Relaxed surfaces of GaTlF6 (P312)

Miller indices refer to the conventional cell with roughly a = 5.1 Å, c = 4.8 Å. A slab's termination, or an adsorbate's site, needn't be the most stable one. Unless it was free, the lattice is the bulk crystal's, which may come from another functional.

A (0001) slab (36 F, 6 Ga and 6 Tl atoms), relaxed in r2SCAN+rVV10:
48
Lattice="5.0374 0 0 0 8.725 0 0 0 28.878" pbc="T T F"
F 1.632 5.346 8.333
F 1.142 2.105 8.433
F 3.413 8.705 8.423
F 4.115 5.749 8.728
F 0.845 8.168 8.658
F 3.842 2.569 8.856
Ga 4.858 0.959 8.967
Tl 0.32 4.074 9.393
Tl 2.544 6.982 9.552
F 4.596 0.968 10.794
F 1.548 2.991 10.894
F 1.632 5.498 10.987
F 4.286 7.147 10.978
F 3.988 4.214 11.068
F 1.731 8.278 11.124
Ga 2.438 4.119 12.096
Ga 0.107 8.371 12.104
F 0.783 1.084 13.117
F 3.201 2.714 13.094
F 0.924 4.158 13.215
F 3.255 5.415 13.201
F 3.589 8.46 13.192
F 0.792 7.079 13.285
Tl 4.949 2.644 14.38
Tl 2.607 7.006 14.498
F 1.726 2.717 15.593
F 4.301 1.052 15.677
F 3.967 4.097 15.685
F 1.595 8.52 15.663
F 1.735 5.446 15.76
F 4.355 7.076 15.784
Ga 2.411 4.009 16.774
Ga 0.08 8.481 16.782
F 0.787 3.916 17.754
F 3.568 8.576 17.81
F 0.886 1.135 17.891
F 3.27 2.784 17.9
F 0.97 7.353 17.984
F 2.96 5.331 18.084
Tl 5.012 2.62 19.326
Tl 2.199 8.436 19.485
Ga 2.698 5.322 19.911
F 3.714 6.931 20.022
F 3.441 1.386 20.15
F 1.674 3.806 20.22
F 1.377 6.467 20.445
F 0.886 0.983 20.545
F 4.143 4.342 20.455

A (10-10) slab (18 F, 3 Ga and 3 Tl atoms), relaxed in r2SCAN+rVV10 with the first 10 atoms held:
24
Lattice="4.826 0 0 0 5.0374 0 0 0 27.4875" pbc="T T F"
F 3.712 0.804 11.562
F 1.114 4.233 11.562
Ga 0 0 12.896
F 1.114 1.557 12.867
F 3.712 3.48 12.867
F 3.712 0.753 14.26
F 1.114 4.284 14.26
Tl 2.413 2.519 14.351
F 1.114 1.715 15.925
F 3.712 3.323 15.925
F 4.43 2.756 6.91
Ga 4.799 2.532 8.576
F 1.142 4.059 8.605
F 3.823 0.885 8.675
F 1.236 1.765 9.693
F 3.706 3.244 9.887
Tl 2.429 5.007 10.016
F 1.186 4.117 17.074
Ga 0.064 2.613 17.226
F 3.758 1.042 17.323
F 1.186 1.896 18.54
Tl 2.413 0.05 18.618
F 3.873 3.429 18.568
F 1.57 4.578 20.334

A (11-20) slab (30 F, 5 Ga and 5 Tl atoms), relaxed in r2SCAN+rVV10:
40
Lattice="4.826 0 0 0 8.725 0 0 0 27.589" pbc="T T F"
F 3.909 0.957 7.685
F 1.404 7.912 7.87
F 3.938 6.871 8.256
Ga 4.756 8.641 8.787
Tl 2.176 6.483 9.334
F 0.838 1.358 9.699
F 0.955 4.723 9.747
F 3.222 8.617 10.078
F 0.622 7.588 10.251
F 3.678 3.127 10.512
F 3.512 5.732 10.825
Tl 2.364 1.539 11.218
Ga 4.759 4.427 11.358
F 1.138 3.149 11.996
F 1.051 5.764 12.119
F 1.319 0.095 12.465
F 3.863 1.358 12.797
F 3.707 4.344 12.931
F 3.767 7.412 12.988
Ga 0 0.048 13.795
Tl 2.413 5.898 13.795
F 1.059 7.412 14.601
F 1.119 4.344 14.658
F 0.963 1.358 14.793
F 3.507 0.095 15.124
F 3.775 5.764 15.47
F 3.688 3.149 15.593
Ga 0.067 4.427 16.231
Tl 2.462 1.539 16.371
F 1.314 5.732 16.764
F 1.148 3.127 17.077
F 4.204 7.588 17.338
F 1.604 8.617 17.511
F 3.871 4.723 17.842
F 3.988 1.358 17.89
Tl 2.65 6.483 18.255
Ga 0.07 8.641 18.802
F 0.888 6.871 19.333
F 3.422 7.912 19.719
F 0.917 0.957 19.904

A (0001) slab (60 F, 10 Ga and 10 Tl atoms), relaxed in r2SCAN+rVV10 with the first 30 atoms held:
80
Lattice="5.0374 0 0 0 8.725 0 0 0 38.5299" pbc="T T F"
F 1.557 0.029 15.738
F 4.233 1.334 15.738
F 1.766 2.999 15.738
F 4.076 4.392 15.738
F 1.715 5.696 15.738
F 4.284 7.362 15.738
Ga 0 0 16.852
Ga 2.519 4.362 16.852
F 3.48 0.029 17.966
F 0.804 1.334 17.966
F 3.272 2.999 17.966
F 0.962 4.392 17.966
F 3.323 5.696 17.966
F 0.753 7.362 17.966
Tl 0 2.908 19.265
Tl 2.519 7.271 19.265
F 1.557 0.029 20.564
F 4.233 1.334 20.564
F 1.766 2.999 20.564
F 4.076 4.392 20.564
F 1.715 5.696 20.564
F 4.284 7.362 20.564
Ga 0 0 21.678
Ga 2.519 4.362 21.678
F 3.48 0.029 22.792
F 0.804 1.334 22.792
F 3.272 2.999 22.792
F 0.962 4.392 22.792
F 3.323 5.696 22.792
F 0.753 7.362 22.792
F 1.597 5.614 8.349
F 3.394 0.236 8.461
F 1.156 2.347 8.492
F 0.823 8.42 8.676
F 4.085 5.952 8.799
F 3.851 2.828 8.864
Ga 4.845 1.214 8.995
Tl 0.348 4.309 9.451
Tl 2.522 7.23 9.573
F 4.588 1.251 10.825
F 1.594 3.218 10.948
F 1.66 5.718 11.012
F 4.262 7.421 10.987
F 4.038 4.412 11.14
F 1.698 8.523 11.148
Ga 2.479 4.349 12.149
Ga 0.071 8.642 12.123
F 3.549 0.022 13.195
F 0.786 1.313 13.177
F 3.238 2.984 13.206
F 3.256 5.696 13.213
F 0.954 4.391 13.257
F 0.727 7.32 13.286
Tl 5.024 2.89 14.465
Tl 2.535 7.287 14.478
Tl 5.021 2.925 24.052
Tl 2.532 7.252 24.065
F 1.791 2.957 25.244
F 1.565 0.029 25.273
F 4.3 1.334 25.317
F 4.007 4.384 25.334
F 4.318 7.346 25.324
F 1.732 5.676 25.353
Ga 2.448 4.28 26.407
Ga 0.04 8.711 26.381
F 3.518 0.049 27.39
F 0.821 4.161 27.382
F 0.858 1.356 27.518
F 3.294 3.059 27.543
F 0.925 7.581 27.582
F 2.968 5.613 27.705
Tl 5.034 2.868 28.957
Tl 2.17 8.672 29.079
Ga 2.711 5.576 29.535
F 3.471 1.59 29.731
F 3.705 7.19 29.666
F 1.696 4.058 29.854
F 1.362 6.71 30.037
F 4.162 4.598 30.069
F 0.922 1.252 30.181
